Relaxed structures from a DFT study of P on Ge's site next to Sb on Si's site in SiGe (F-43m)

They can include metastable forms and reference structures, such as a clean host or a free molecule. Learned potentials proposed many of the starting structures, and made any amorphous part.

A periodic cell (Ge127PSbSi127, charge +1, net moment 1 μB), relaxed in HSE06:
256
Lattice="-11.1025 11.1025 11.1025 11.1025 -11.1025 11.1025 11.1025 11.1025 -11.1025" pbc="T T T"
Si 9.717 9.716 -9.715
Ge 8.333 8.332 -8.325
Si 9.715 6.941 -6.938
Si 6.949 9.715 -6.93
Si 12.489 9.713 -6.943
Ge 11.106 8.327 -5.551
Ge 8.331 5.554 -5.548
Ge 5.555 8.33 -5.547
Ge 8.341 11.104 -5.538
Si 4.165 4.167 -4.158
Si 9.715 4.164 -4.161
Si 6.943 6.941 -4.161
Si 12.489 6.919 -4.183
Si 4.163 9.716 -4.162
Si 6.929 12.489 -4.173
Si 9.735 9.713 -4.144
Ge 2.779 2.778 -2.77
Ge 8.333 2.777 -2.77
Ge 19.428 2.771 -2.771
Ge 16.663 5.534 -2.785
Ge 5.555 5.555 -2.772
Ge 11.106 5.551 -2.775
Ge 2.777 8.339 -2.763
Ge 8.331 8.331 -2.771
Ge 13.909 8.286 -2.816
Ge 5.549 11.104 -2.776
Ge 8.309 13.883 -2.794
Ge 2.773 19.429 -2.774
Si 4.166 1.39 -1.385
Si 9.717 1.387 -1.386
Si 15.258 1.387 -1.381
Si 20.817 1.386 -1.385
Si 1.389 4.163 -1.385
Si 6.949 4.172 -1.387
Si 12.489 4.159 -1.389
Si 18.044 4.156 -1.384
Si 4.163 6.94 -1.386
Si 15.276 6.915 -1.399
Si 9.735 6.958 -1.389
Si 1.388 9.721 -1.381
Si 6.935 9.714 -1.388
Si 4.16 12.493 -1.391
Si 9.685 12.487 -1.409
Si 1.388 15.263 -1.386
Si 6.933 15.27 -1.39
Si 1.385 20.813 -1.385
Ge 2.772 0.003 -0.001
Ge 8.326 0.001 -0.001
Ge 13.874 -0.001 0.004
Ge 19.428 -0.002 0.002
Ge 0.002 2.772 0
Ge 5.557 2.781 0
Ge 11.103 2.774 0.001
Ge 16.653 2.772 0.002
Ge 13.882 5.542 -0.004
Ge 2.776 5.551 0.002
Ge 8.341 5.564 0.001
Ge 0.003 8.327 0.002
Ge 5.549 8.326 0.002
Ge 11.135 8.347 0.014
Ge 2.776 11.106 0.003
Ge 8.316 11.106 0.004
Ge 0.001 13.877 0.001
Ge 5.545 13.881 -0.004
Ge 2.773 16.654 -0.001
Si 4.156 -1.381 1.388
Si 9.714 -1.385 1.386
Si 15.269 -1.386 1.391
Si 1.387 1.387 1.388
Si 6.939 1.389 1.386
Si 12.49 1.387 1.388
Si 18.042 1.386 1.389
Si -1.382 4.156 1.39
Si 4.161 4.16 1.387
Si 9.714 4.162 1.387
Si 15.266 4.159 1.389
Si 1.389 6.938 1.39
Si 6.929 6.929 1.387
Si 12.491 6.923 1.387
Si -1.384 9.713 1.389
Si 4.16 9.711 1.391
Si 9.685 9.694 1.385
Si 1.387 12.49 1.388
Si 6.926 12.492 1.389
Si -1.387 15.266 1.387
Si 4.16 15.266 1.386
Si 1.386 18.04 1.386
Ge 8.325 -2.771 2.771
Ge 13.882 -2.771 2.779
Ge 0 0.001 2.774
Ge 5.55 0.002 2.772
Ge 11.105 0 2.773
Ge 16.659 0 2.782
Ge -2.777 2.775 2.775
Ge 2.774 2.774 2.774
Ge 8.325 2.775 2.776
Ge 13.876 2.774 2.775
Ge 5.545 5.544 2.778
Ge 11.099 5.545 2.779
Ge -0.001 5.552 2.775
Ge 2.775 8.32 2.782
Ge 8.309 8.308 2.781
Ge 0.001 11.103 2.775
Ge 5.545 11.098 2.779
Ge -2.77 13.881 2.779
Ge 2.775 13.875 2.773
Ge 8.305 13.881 2.779
Ge 0 16.654 2.776
Ge 5.546 16.655 2.771
Ge 2.773 19.429 2.772
Ge 10.966 11.012 2.911
Si 9.708 -4.153 4.169
Si 15.267 -4.158 4.167
Si 6.942 -1.385 4.157
Si 12.492 -1.385 4.164
Si -1.389 1.387 4.162
Si 4.164 1.389 4.16
Si 9.721 1.389 4.157
Si 15.264 1.387 4.161
Si 1.388 4.163 4.162
Si 6.937 4.162 4.164
Si 12.491 4.162 4.164
Si -1.389 6.941 4.162
Si 4.162 6.929 4.172
Si 9.712 6.933 4.165
Si 1.388 9.716 4.161
Si 6.933 9.712 4.167
Si 12.493 9.694 4.193
Si -1.387 12.489 4.164
Si 4.16 12.488 4.163
Si 9.663 12.516 4.215
Si -4.158 15.268 4.166
Si 1.385 15.259 4.157
Si 6.927 15.271 4.169
Si 4.159 18.038 4.157
Ge 5.56 -2.785 5.535
Ge 2.779 -0.005 5.543
Ge 8.339 -0.003 5.539
Ge -0.004 2.778 5.545
Ge 16.648 2.777 5.544
Ge -2.779 5.554 5.547
Ge 13.876 5.564 5.537
Ge -0.002 8.332 5.544
Ge -2.789 11.104 5.537
Ge 2.777 16.641 5.539
Ge 8.327 -5.553 5.55
Ge 13.881 -5.521 5.582
Ge 11.106 -2.771 5.552
Ge 13.879 0.001 5.552
Ge 5.551 2.771 5.551
Ge 11.102 2.775 5.552
Ge 2.774 5.536 5.564
Ge 8.323 5.547 5.554
Ge 5.547 8.322 5.556
Ge 11.096 8.308 5.569
Ge 2.773 11.101 5.552
Ge 8.295 11.098 5.582
Ge -5.533 13.883 5.569
Ge 0 13.878 5.552
Ge 5.546 13.873 5.552
Si 6.941 -4.166 6.937
Si 4.174 -1.399 6.915
Si 9.721 -1.385 6.936
Si 1.388 1.386 6.924
Si 6.958 1.389 6.919
Si 12.491 1.389 6.938
Si -1.391 4.165 6.933
Si 9.713 4.162 6.941
Si 15.264 4.172 6.929
Si -4.166 6.941 6.935
Si 1.388 6.948 6.93
Si 6.936 6.935 6.941
Si 12.491 6.929 6.949
Si -6.94 9.714 6.942
Si -1.397 9.715 6.929
Si 4.161 9.714 6.941
Si 9.71 9.712 6.945
Si -4.154 12.489 6.949
Si 1.386 12.489 6.938
Si 4.159 15.259 6.936
Si 9.708 -6.934 6.95
Si 12.488 -4.144 6.959
Si 4.165 4.142 6.959
Si 6.918 12.491 6.959
Ge 11.106 -5.551 8.332
Ge 8.343 -2.786 8.317
Ge 0.033 0.014 8.347
Ge 5.591 -0.032 8.286
Ge 11.105 0.002 8.327
Ge 2.761 2.742 8.347
Ge 8.327 2.771 8.327
Ge 13.878 2.781 8.321
Ge 5.546 5.546 8.331
Ge 11.1 5.544 8.332
Ge -5.556 5.555 8.322
Ge -0.006 5.568 8.308
Ge -2.781 8.33 8.322
Ge 2.773 8.328 8.327
Ge 8.322 8.322 8.331
Ge -5.552 11.105 8.328
Ge -0.007 11.102 8.321
Ge 5.538 11.1 8.34
Ge 11.099 11.098 8.332
Ge 2.773 13.874 8.327
Si 9.721 -4.167 9.718
Si 1.46 -1.423 9.68
Si 6.962 -1.399 9.704
Si 4.198 1.315 9.68
Si 9.718 1.389 9.714
Si 6.919 4.142 9.713
Si 1.39 4.193 9.694
Si -6.942 6.94 9.715
Si -1.392 6.944 9.713
Si 4.163 6.942 9.715
Si 9.705 6.929 9.716
Si -4.166 9.716 9.715
Si 1.385 9.717 9.711
Si 6.937 9.714 9.717
P 2.993 -0.218 10.884
Ge -0.136 2.911 11.012
Ge 8.339 -5.564 11.1
Ge 5.591 -2.816 11.071
Ge 8.335 -0.005 11.098
Ge 5.531 2.742 11.117
Ge 8.314 5.536 11.104
Ge -2.807 5.582 11.099
Ge 2.771 5.561 11.107
Ge -5.564 8.339 11.101
Ge -0.003 8.332 11.099
Ge 5.551 8.328 11.105
Ge 11.096 8.32 11.103
Si 4.198 -1.423 12.418
Si 6.958 -4.184 12.492
Sb 1.389 1.385 12.488
Si 6.954 1.386 12.489
Si -1.44 4.214 12.516
Si 4.184 4.193 12.487
Si 6.948 6.948 12.489
Si -4.184 6.959 12.492
Si 1.386 6.951 12.492
Ge 2.761 -2.756 13.845
Ge 5.531 0.014 13.845
Ge 5.551 -5.552 13.874
Ge 8.326 -2.776 13.874
Ge -0.004 5.572 13.882
Ge 5.569 5.568 13.884
Ge 2.865 2.91 14.013
Si 4.165 -4.144 15.245
Si 6.919 -1.39 15.245
Si 6.937 -6.939 15.265
Si 4.184 1.384 15.296
Si 1.362 4.214 15.317
Ge 5.546 -2.772 16.649
Ge 2.771 0.004 16.664
Ge -0.004 2.779 16.675
Si 1.386 1.389 18.054

A periodic cell (Ge127PSbSi127), relaxed in HSE06:
256
Lattice="-11.1025 11.1025 11.1025 11.1025 -11.1025 11.1025 11.1025 11.1025 -11.1025" pbc="T T T"
Si 9.716 9.715 -9.714
Ge 8.328 8.328 -8.329
Ge 13.875 8.327 -8.328
Si 9.712 6.942 -6.94
Si 6.948 9.715 -6.931
Si 6.936 15.265 -6.937
Ge 11.104 8.322 -5.552
Ge 8.329 5.553 -5.549
Ge 5.555 8.33 -5.546
Ge 8.343 11.099 -5.537
Si 4.166 4.168 -4.158
Si 9.712 4.162 -4.16
Si 6.945 6.942 -4.16
Si 12.488 6.892 -4.211
Si 4.164 9.717 -4.16
Si 6.936 12.488 -4.167
Si 9.74 9.716 -4.139
Ge 2.778 2.778 -2.773
Ge 8.328 2.773 -2.774
Ge 13.875 2.774 -2.775
Ge 19.426 2.771 -2.771
Ge 16.654 5.543 -2.777
Ge 5.555 5.556 -2.772
Ge 11.104 5.55 -2.78
Ge 2.777 8.336 -2.766
Ge 8.334 8.332 -2.77
Ge 13.874 8.268 -2.834
Ge 5.553 11.104 -2.774
Ge 8.315 13.882 -2.785
Si 4.166 1.39 -1.387
Si 9.716 1.388 -1.387
Si 15.261 1.389 -1.383
Si 20.817 1.385 -1.385
Si 1.39 4.163 -1.385
Si 6.949 4.172 -1.388
Si 12.489 4.164 -1.389
Si 18.043 4.158 -1.386
Si 4.164 6.942 -1.385
Si 9.74 6.963 -1.386
Si 1.386 9.719 -1.384
Si 6.941 9.718 -1.384
Si 4.162 12.493 -1.391
Si 1.387 15.264 -1.387
Ge 2.776 -0.001 -0.001
Ge 8.326 0.001 -0.001
Ge 19.428 -0.002 0.002
Ge 0.011 2.764 0.001
Ge 5.556 2.781 0
Ge 11.104 2.776 -0.001
Ge 16.653 2.774 0.003
Ge 13.885 5.55 -0.007
Ge 2.777 5.552 0.002
Ge 8.343 5.565 -0.003
Ge 0.001 8.327 0.003
Ge 5.553 8.328 0.002
Ge 11.128 8.359 0.023
Ge 2.777 11.101 -0.001
Ge 8.325 11.108 0.006
Ge -0.001 13.876 -0.001
Ge 5.548 13.88 -0.003
Ge 2.774 16.654 -0.001
Si 4.159 -1.384 1.389
Si 9.715 -1.386 1.386
Si 15.269 -1.387 1.391
Si 1.393 1.382 1.389
Si 6.939 1.389 1.387
Si 12.496 1.389 1.382
Si 18.042 1.387 1.39
Si -1.37 4.145 1.391
Si 4.162 4.162 1.388
Si 9.715 4.165 1.387
Si 15.266 4.164 1.389
Si 1.388 6.938 1.39
Si 6.936 6.935 1.386
Si 12.492 6.931 1.386
Si -1.389 9.714 1.389
Si 4.162 9.711 1.391
Si 9.698 9.716 1.406
Si 1.386 12.484 1.382
Si 6.932 12.493 1.391
Si 4.161 15.265 1.385
Si 1.386 18.041 1.387
Ge 8.324 -2.771 2.772
Ge 13.88 -2.773 2.778
Ge 0.001 -0.001 2.776
Ge 5.551 0.003 2.775
Ge 11.114 0 2.764
Ge 16.659 -0.001 2.782
Ge -2.776 2.774 2.778
Ge 2.776 2.774 2.776
Ge 8.327 2.777 2.775
Ge 13.878 2.776 2.774
Ge 5.55 5.549 2.774
Ge 0.001 5.551 2.778
Ge 11.101 5.551 2.777
Ge -2.775 8.322 2.773
Ge 2.776 8.321 2.782
Ge 8.315 8.317 2.78
Ge -0.001 11.102 2.774
Ge 5.548 11.1 2.778
Ge -2.776 13.879 2.777
Ge 2.775 13.866 2.764
Ge 8.307 13.887 2.785
Ge -0.002 16.653 2.775
Ge 5.546 16.656 2.772
Ge 11.011 11.083 2.867
Si 9.733 1.39 4.145
Si 1.385 15.247 4.145
Si 9.707 -4.151 4.171
Si 15.268 -4.159 4.169
Si 1.387 -1.389 4.164
Si 6.941 -1.386 4.158
Si 12.492 -1.386 4.163
Si -1.387 1.386 4.165
Si 4.164 1.388 4.165
Si 15.265 1.388 4.162
Si 1.389 4.162 4.165
Si 6.936 4.165 4.163
Si 12.491 4.165 4.162
Si -1.387 6.942 4.166
Si 4.163 6.929 4.172
Si 9.712 6.937 4.166
Si 1.387 9.715 4.162
Si 6.934 9.712 4.169
Si 12.472 9.716 4.18
Si -1.39 12.489 4.162
Si 4.161 12.488 4.163
Si 9.67 12.514 4.207
Si -4.162 15.268 4.166
Si 6.926 15.273 4.171
Si 4.161 18.039 4.158
Ge 5.552 -2.777 5.543
Ge 8.357 -0.004 5.521
Ge 16.652 2.773 5.55
Ge -2.778 5.553 5.549
Ge 13.881 5.565 5.535
Ge 0.002 8.328 5.55
Ge -2.79 11.099 5.535
Ge 2.779 16.623 5.521
Ge 8.323 -5.548 5.555
Ge 13.88 -5.528 5.575
Ge 11.106 -2.771 5.554
Ge 2.783 -0.008 5.55
Ge 13.879 0.001 5.552
Ge -0.002 2.776 5.551
Ge 5.555 2.773 5.55
Ge 11.103 2.777 5.551
Ge 2.778 5.534 5.565
Ge 8.325 5.549 5.553
Ge 5.547 8.322 5.556
Ge 11.098 8.317 5.562
Ge 2.774 11.101 5.552
Ge 8.303 11.101 5.575
Ge -5.542 13.882 5.563
Ge -0.002 13.877 5.551
Ge 5.546 13.874 5.554
Si 6.937 -4.162 6.941
Si 4.17 -1.396 6.937
Si 9.72 -1.386 6.937
Si 1.389 1.386 6.931
Si 6.986 1.389 6.892
Si 12.491 1.389 6.938
Si -1.39 4.165 6.937
Si 9.715 4.165 6.942
Si 15.265 4.172 6.929
Si -4.168 6.942 6.933
Si 1.39 6.941 6.935
Si 6.935 6.933 6.943
Si 12.492 6.935 6.942
Si -1.396 9.715 6.929
Si 4.16 9.713 6.942
Si 9.709 9.712 6.944
Si -4.16 12.488 6.942
Si 1.386 12.489 6.938
Si 4.161 15.26 6.937
Si 9.707 -6.932 6.952
Si 12.491 -4.149 6.954
Si 4.162 4.137 6.964
Si 6.923 12.489 6.954
Ge 11.106 -5.549 8.332
Ge 8.335 -2.777 8.326
Ge 5.609 0.004 8.269
Ge 11.103 0.003 8.327
Ge 8.327 2.773 8.323
Ge 13.878 2.781 8.321
Ge 5.545 5.544 8.333
Ge 11.104 5.549 8.328
Ge -5.555 5.556 8.323
Ge -0.005 5.562 8.318
Ge -2.781 8.33 8.323
Ge 2.774 8.325 8.329
Ge 8.321 8.322 8.331
Ge -5.553 11.104 8.325
Ge -0.006 11.102 8.321
Ge 5.541 11.101 8.337
Ge 11.1 11.1 8.329
Ge 0.025 0.023 8.36
Ge 2.752 2.75 8.36
Si 4.17 -4.166 9.707
Si 9.72 -4.166 9.717
Si 1.445 -1.428 9.675
Si 6.941 -1.396 9.707
Si 4.203 1.33 9.675
Si -1.404 1.405 9.716
Si 9.713 1.388 9.714
Si 6.914 4.137 9.716
Si -4.169 4.168 9.712
Si 1.37 4.179 9.716
Si -6.942 6.942 9.714
Si -1.393 6.944 9.712
Si 4.16 6.937 9.718
Si 9.706 6.929 9.715
Si -4.167 9.717 9.714
Si 1.384 9.715 9.712
Si 6.936 9.713 9.718
Si 12.487 9.712 9.716
P 3.426 -0.651 10.452
Ge 8.357 -5.582 11.099
Ge 5.609 -2.834 11.107
Ge 8.328 -0.008 11.095
Ge 5.518 2.75 11.126
Ge -0.092 2.867 11.084
Ge 8.313 5.534 11.1
Ge -2.8 5.575 11.101
Ge 2.769 5.552 11.109
Ge -5.561 8.336 11.101
Ge -0.003 8.329 11.1
Ge 5.549 8.325 11.104
Ge 11.096 8.321 11.102
Ge 2.776 11.101 11.102
Si 4.202 -1.427 12.433
Sb 1.528 1.247 12.35
Si 6.986 -4.211 12.492
Si 6.946 1.386 12.489
Si -1.432 4.207 12.515
Si 4.162 4.179 12.508
Si 9.713 4.162 12.489
Si 1.385 6.946 12.493
Si 6.943 6.941 12.488
Si -4.179 6.954 12.489
Ge 5.555 -5.552 13.876
Ge 2.752 -2.743 13.852
Ge 5.518 0.023 13.852
Ge -0.009 5.571 13.887
Ge 5.56 5.562 13.883
Ge 2.794 2.867 13.97
Si 4.162 -4.139 15.24
Si 6.914 -1.387 15.24
Si 4.162 1.405 15.282
Si 1.363 4.207 15.31
Ge 5.545 -2.77 16.647
Ge 2.769 0.006 16.655
Ge -0.009 2.784 16.674
Si 4.159 -1.385 18.039
Si 1.385 1.39 18.049
Ge 2.773 -2.774 19.428

A periodic cell (Ge127PSbSi127, charge +1, net moment 1 μB), relaxed in DD-r2SCAN (7.7% exact exchange):
256
Lattice="-11.077 11.077 11.077 11.077 -11.077 11.077 11.077 11.077 -11.077" pbc="T T T"
Si 9.695 9.694 -9.693
Ge 8.314 8.313 -8.306
Si 9.693 6.924 -6.923
Si 6.933 9.693 -6.915
Si 12.46 9.691 -6.927
Ge 8.312 5.541 -5.536
Ge 5.543 8.311 -5.534
Ge 11.081 8.307 -5.539
Ge 8.322 11.078 -5.527
Si 9.693 4.154 -4.152
Si 6.927 6.925 -4.152
Si 12.46 6.902 -4.175
Si 4.154 9.694 -4.152
Si 6.913 12.46 -4.164
Si 4.156 4.157 -4.148
Si 9.712 9.69 -4.135
Ge 2.773 2.772 -2.764
Ge 8.314 2.77 -2.764
Ge 19.383 2.764 -2.764
Ge 5.543 5.542 -2.765
Ge 11.081 5.537 -2.77
Ge 16.625 5.521 -2.779
Ge 2.771 8.32 -2.757
Ge 8.312 8.312 -2.765
Ge 13.876 8.265 -2.812
Ge 5.537 11.079 -2.77
Ge 8.29 13.851 -2.788
Ge 2.767 19.384 -2.768
Si 4.157 1.387 -1.382
Si 9.695 1.383 -1.383
Si 15.224 1.384 -1.378
Si 20.769 1.382 -1.382
Si 12.46 4.149 -1.386
Si 18.003 4.146 -1.381
Si 1.386 4.153 -1.382
Si 6.933 4.162 -1.384
Si 4.154 6.924 -1.383
Si 9.712 6.941 -1.387
Si 15.242 6.899 -1.396
Si 1.385 9.699 -1.378
Si 6.92 9.692 -1.385
Si 4.151 12.464 -1.388
Si 9.662 12.458 -1.406
Si 1.385 15.228 -1.383
Si 6.917 15.234 -1.387
Si 1.382 20.766 -1.383
Ge 2.766 0.003 -0.001
Ge 8.307 0.001 -0.002
Ge 13.843 -0.001 0.003
Ge 19.384 -0.002 0.001
Ge 0.003 2.766 0
Ge 5.544 2.775 0
Ge 11.078 2.767 0.001
Ge 16.615 2.765 0.002
Ge 2.77 5.539 0.001
Ge 13.85 5.53 -0.005
Ge 8.322 5.55 0.001
Ge 0.003 8.308 0.002
Ge 5.537 8.307 0.002
Ge 11.109 8.327 0.014
Ge 2.77 11.08 0.003
Ge 8.297 11.081 0.004
Ge 0.001 13.845 0.001
Ge 5.533 13.849 -0.004
Ge 2.767 16.616 -0.002
Si 4.147 -1.378 1.384
Si 9.692 -1.382 1.382
Si 15.234 -1.383 1.387
Si 1.385 1.384 1.384
Si 6.924 1.386 1.383
Si 12.462 1.384 1.384
Si 18.001 1.383 1.386
Si -1.378 4.146 1.386
Si 15.232 4.149 1.385
Si 4.152 4.151 1.384
Si 9.692 4.152 1.383
Si 1.386 6.922 1.386
Si 6.913 6.913 1.383
Si 12.463 6.908 1.383
Si -1.381 9.691 1.385
Si 4.151 9.689 1.387
Si 9.662 9.671 1.382
Si 1.385 12.461 1.384
Si 6.91 12.463 1.386
Si -1.384 15.23 1.383
Si 4.15 15.23 1.382
Si 1.383 17.999 1.383
Ge 8.306 -2.765 2.764
Ge 13.85 -2.765 2.772
Ge 0.001 0.001 2.767
Ge 5.538 0.002 2.765
Ge 11.08 0 2.766
Ge 16.621 0 2.775
Ge -2.77 2.769 2.769
Ge 2.768 2.768 2.767
Ge 8.307 2.769 2.769
Ge 13.845 2.767 2.768
Ge 0 5.539 2.769
Ge 5.533 5.531 2.771
Ge 11.074 5.532 2.772
Ge 2.769 8.301 2.775
Ge 8.29 8.288 2.775
Ge 0.001 11.078 2.768
Ge 5.533 11.073 2.772
Ge -2.764 13.849 2.772
Ge 2.769 13.843 2.766
Ge 8.287 13.85 2.773
Ge 0 16.616 2.769
Ge 5.533 16.616 2.764
Ge 2.767 19.385 2.765
Ge 10.94 10.986 2.905
Si 6.926 -1.382 4.147
Si 4.155 1.385 4.15
Si 9.699 1.386 4.147
Si 1.382 15.223 4.147
Si 4.15 17.997 4.147
Si 9.686 -4.143 4.16
Si 15.233 -4.148 4.158
Si 12.463 -1.382 4.154
Si -1.385 1.383 4.152
Si 15.229 1.384 4.151
Si 1.385 4.153 4.152
Si 6.921 4.152 4.154
Si 12.462 4.152 4.154
Si -1.385 6.924 4.153
Si 4.153 6.913 4.162
Si 9.69 6.916 4.156
Si 1.385 9.694 4.151
Si 6.917 9.69 4.158
Si 12.464 9.671 4.183
Si -1.384 12.46 4.154
Si 4.15 12.459 4.154
Si 9.64 12.487 4.205
Si -4.148 15.232 4.156
Si 6.911 15.236 4.16
Ge 8.308 -5.54 5.538
Ge 5.548 -2.779 5.522
Ge 11.081 -2.765 5.54
Ge 2.773 -0.005 5.53
Ge 8.321 -0.003 5.525
Ge 13.847 0.001 5.539
Ge -0.003 2.772 5.532
Ge 5.538 2.765 5.538
Ge 11.077 2.769 5.539
Ge 16.61 2.77 5.531
Ge -2.772 5.541 5.534
Ge 8.305 5.534 5.541
Ge 13.845 5.55 5.524
Ge -0.002 8.313 5.531
Ge 5.534 8.303 5.543
Ge -2.782 11.078 5.524
Ge 2.767 11.075 5.539
Ge 0 13.846 5.539
Ge 5.533 13.841 5.54
Ge 2.772 16.602 5.525
Ge 13.85 -5.508 5.569
Ge 2.768 5.524 5.55
Ge 11.071 8.288 5.556
Ge 8.276 11.073 5.569
Ge -5.52 13.851 5.556
Si 9.686 -6.918 6.935
Si 6.925 -4.157 6.921
Si 12.46 -4.134 6.943
Si 4.165 -1.396 6.899
Si 9.699 -1.382 6.92
Si 1.386 1.383 6.908
Si 6.944 1.386 6.902
Si 12.463 1.386 6.922
Si 4.156 4.134 6.942
Si -1.387 4.155 6.917
Si 9.692 4.152 6.925
Si 15.23 4.162 6.913
Si -4.156 6.925 6.919
Si 1.385 6.932 6.913
Si 6.921 6.919 6.925
Si 12.462 6.913 6.932
Si -6.923 9.692 6.926
Si -1.393 9.693 6.913
Si 4.152 9.692 6.925
Si 9.688 9.69 6.929
Si -4.145 12.46 6.932
Si 1.383 12.46 6.922
Si 6.902 12.463 6.943
Si 4.15 15.223 6.92
Ge 11.081 -5.538 8.313
Ge 8.324 -2.779 8.298
Ge 0.032 0.013 8.327
Ge 5.581 -0.031 8.265
Ge 11.08 0.002 8.308
Ge 2.755 2.737 8.327
Ge 8.308 2.765 8.307
Ge 13.846 2.775 8.302
Ge -5.543 5.542 8.303
Ge 5.534 5.534 8.312
Ge 11.075 5.531 8.313
Ge -0.006 5.555 8.289
Ge -2.774 8.311 8.303
Ge 2.767 8.309 8.307
Ge 8.303 8.303 8.312
Ge -5.538 11.079 8.309
Ge -0.006 11.077 8.302
Ge 5.526 11.075 8.32
Ge 11.074 11.073 8.313
Ge 2.767 13.842 8.308
Si 9.699 -4.157 9.696
Si 1.454 -1.423 9.654
Si 6.947 -1.396 9.681
Si 4.192 1.314 9.654
Si 9.696 1.385 9.691
Si 6.904 4.134 9.69
Si 1.387 4.183 9.671
Si -6.925 6.924 9.692
Si -1.389 6.929 9.69
Si 4.154 6.926 9.692
Si 9.684 6.913 9.693
Si -4.156 9.694 9.692
Si 1.382 9.694 9.689
Si 6.921 9.692 9.694
P 2.996 -0.227 10.85
Ge 5.58 -2.812 11.047
Ge -0.136 2.905 10.987
Ge 8.321 -5.552 11.074
Ge 8.316 -0.005 11.072
Ge 5.519 2.737 11.09
Ge 2.765 5.548 11.081
Ge 8.295 5.524 11.078
Ge -2.801 5.569 11.073
Ge -5.551 8.32 11.075
Ge -0.003 8.312 11.073
Ge 5.539 8.309 11.079
Ge 11.071 8.301 11.077
Si 4.192 -1.423 12.391
Si 6.944 -4.175 12.463
Sb 1.385 1.384 12.461
Si 6.938 1.383 12.46
Si -1.437 4.205 12.487
Si 4.174 4.183 12.459
Si -4.175 6.943 12.463
Si 1.383 6.935 12.463
Si 6.932 6.932 12.46
Ge 5.538 -5.54 13.842
Ge 2.755 -2.75 13.814
Ge 8.308 -2.77 13.842
Ge 5.519 0.013 13.814
Ge -0.004 5.559 13.85
Ge 5.557 5.555 13.852
Ge 2.859 2.905 13.982
Si 6.921 -6.923 15.23
Si 4.156 -4.136 15.211
Si 6.904 -1.387 15.211
Si 4.174 1.381 15.26
Si 1.359 4.205 15.282
Ge 5.534 -2.765 16.611
Ge 2.765 0.004 16.626
Ge -0.004 2.773 16.636
Si 1.383 1.386 18.012
